Relaxed structures from a DFT study of the gas-phase reaction Si(CH3)3(NHSi(CH3)3) + HOSiH2OSiH2OH → Si(CH3)3(OSiH2OSiH2OH) + Si(CH3)3(NH2); second reactant: a molecular model of a pair of neighbouring silanols, surface modeled: silica

They can include metastable forms and fragments. Learned potentials proposed many of the starting structures.

A free molecule (6 C, 19 H, 1 N and 2 Si atoms, singlet), relaxed in ωB97X-D3(BJ):
28
pbc="F F F"
C 0.624 0.311 2.247
H -0.143 -0.308 2.739
H 0.168 1.285 2.006
H 1.432 0.496 2.973
Si 1.295 -0.538 0.719
C 2.648 0.536 -0.007
H 3.078 0.07 -0.908
H 3.464 0.69 0.719
H 2.26 1.525 -0.294
C 2.016 -2.204 1.175
H 2.406 -2.726 0.285
H 2.852 -2.088 1.883
H 1.26 -2.851 1.646
N 0.013 -0.809 -0.414
H 0.016 -1.716 -0.858
Si -1.29 0.235 -0.875
C -0.658 1.988 -1.061
H -0.23 2.371 -0.121
H -1.479 2.664 -1.349
H 0.123 2.047 -1.836
C -1.97 -0.38 -2.507
H -1.201 -0.35 -3.296
H -2.331 -1.418 -2.422
H -2.819 0.24 -2.837
C -2.666 0.234 0.397
H -3.494 0.892 0.087
H -2.303 0.586 1.375
H -3.072 -0.781 0.535

A free molecule (3 C, 14 H, 3 O and 3 Si atoms, singlet), relaxed in ωB97X-D3(BJ):
23
pbc="F F F"
C 1.313 -0.604 1.529
H 1.679 -1.296 0.754
H 0.768 -1.189 2.288
H 2.194 -0.162 2.022
Si 0.231 0.729 0.802
C -0.354 1.903 2.123
H -0.911 1.367 2.908
H 0.498 2.414 2.6
H -1.018 2.673 1.7
C 1.126 1.641 -0.556
H 1.422 0.957 -1.367
H 2.041 2.113 -0.164
H 0.497 2.435 -0.989
O -1.102 -0.03 0.157
Si -1.92 -0.021 -1.256
H -3.304 -0.469 -0.989
H -1.906 1.332 -1.86
O -1.197 -1.057 -2.297
Si -0.121 -2.26 -1.998
H -0.202 -3.26 -3.08
H 1.232 -1.649 -1.924
O -0.469 -3.052 -0.601
H -0.499 -2.512 0.197

A free molecule (3 C, 11 H, 1 N and 1 Si atoms, singlet), relaxed in ωB97X-D3(BJ):
16
pbc="F F F"
C -1.009 -0.668 -1.339
H -2.044 -0.333 -1.16
H -0.706 -0.305 -2.334
H -1.014 -1.77 -1.371
Si 0.149 -0.035 -0.005
C -0.416 -0.709 1.645
H -1.469 -0.447 1.837
H 0.195 -0.307 2.468
H -0.339 -1.809 1.671
C 0.12 1.834 -0.028
H 0.508 2.226 -0.983
H -0.908 2.213 0.09
H 0.736 2.251 0.784
N 1.798 -0.525 -0.223
H 2.342 -0.127 -0.974
H 2.056 -1.49 -0.077

The products' complex (6 C, 25 H, 1 N, 3 O and 4 Si atoms, singlet), relaxed in ωB97X-D3(BJ):
39
pbc="F F F"
C -3.977 0.096 1.332
H -3.923 -1.001 1.412
H -4.72 0.344 0.556
H -4.351 0.495 2.289
Si -2.304 0.809 0.92
C -2.413 2.674 0.808
H -2.717 3.11 1.774
H -1.444 3.119 0.529
H -3.154 2.983 0.053
C -1.028 0.325 2.194
H -0.033 0.727 1.947
H -0.945 -0.77 2.275
H -1.307 0.72 3.184
N -1.816 0.07 -0.597
H -2.461 0.179 -1.371
Si 2.359 0.477 -0.819
C 1.7 2.169 -0.398
H 2.468 2.772 0.112
H 0.828 2.104 0.271
H 1.392 2.708 -1.308
C 2.813 -0.479 0.714
H 3.17 -1.488 0.453
H 1.948 -0.597 1.384
H 3.614 0.031 1.274
C 3.821 0.603 -1.969
H 4.649 1.148 -1.488
H 3.553 1.139 -2.894
H 4.192 -0.395 -2.25
O -1.716 -2.689 -0.072
H -1.791 -1.717 -0.251
Si -0.234 -3.309 0.174
H -0.367 -4.781 0.24
H 0.385 -2.789 1.423
O 0.806 -2.939 -1.048
Si 0.933 -1.823 -2.226
H 2.118 -2.179 -3.044
H -0.299 -1.789 -3.047
O 1.128 -0.323 -1.603
H -0.878 0.268 -0.932

The reactants' complex (6 C, 25 H, 1 N, 3 O and 4 Si atoms, singlet), relaxed in ωB97X-D3(BJ):
39
pbc="F F F"
C -2.435 -0.619 1.176
H -3.529 -0.655 1.044
H -2.059 -1.653 1.156
H -2.232 -0.204 2.174
Si -1.667 0.416 -0.176
C -2.352 2.155 -0.058
H -3.445 2.147 -0.196
H -2.146 2.605 0.926
H -1.916 2.81 -0.829
C -2.062 -0.307 -1.853
H -1.6 0.285 -2.66
H -3.15 -0.317 -2.026
H -1.699 -1.343 -1.945
N 0.078 0.395 -0.027
H 0.532 0.313 -0.935
Si 1.055 1.306 1.1
C 1.148 3.117 0.641
H 1.541 3.243 -0.381
H 0.161 3.601 0.685
H 1.821 3.658 1.327
C 2.785 0.592 1.057
H 2.78 -0.483 1.298
H 3.243 0.733 0.064
H 3.434 1.101 1.788
C 0.31 1.121 2.802
H 0.227 0.06 3.086
H -0.693 1.573 2.861
H 0.945 1.625 3.547
O 0.833 -2.287 0.515
H 0.497 -1.363 0.411
Si 0.188 -3.433 -0.452
H 0.871 -4.703 -0.117
H -1.28 -3.556 -0.282
O 0.437 -3.077 -2.037
Si 1.481 -2.194 -2.926
H 2.613 -3.065 -3.326
H 0.776 -1.637 -4.099
O 2.037 -0.885 -2.086
H 2.472 -1.076 -1.246
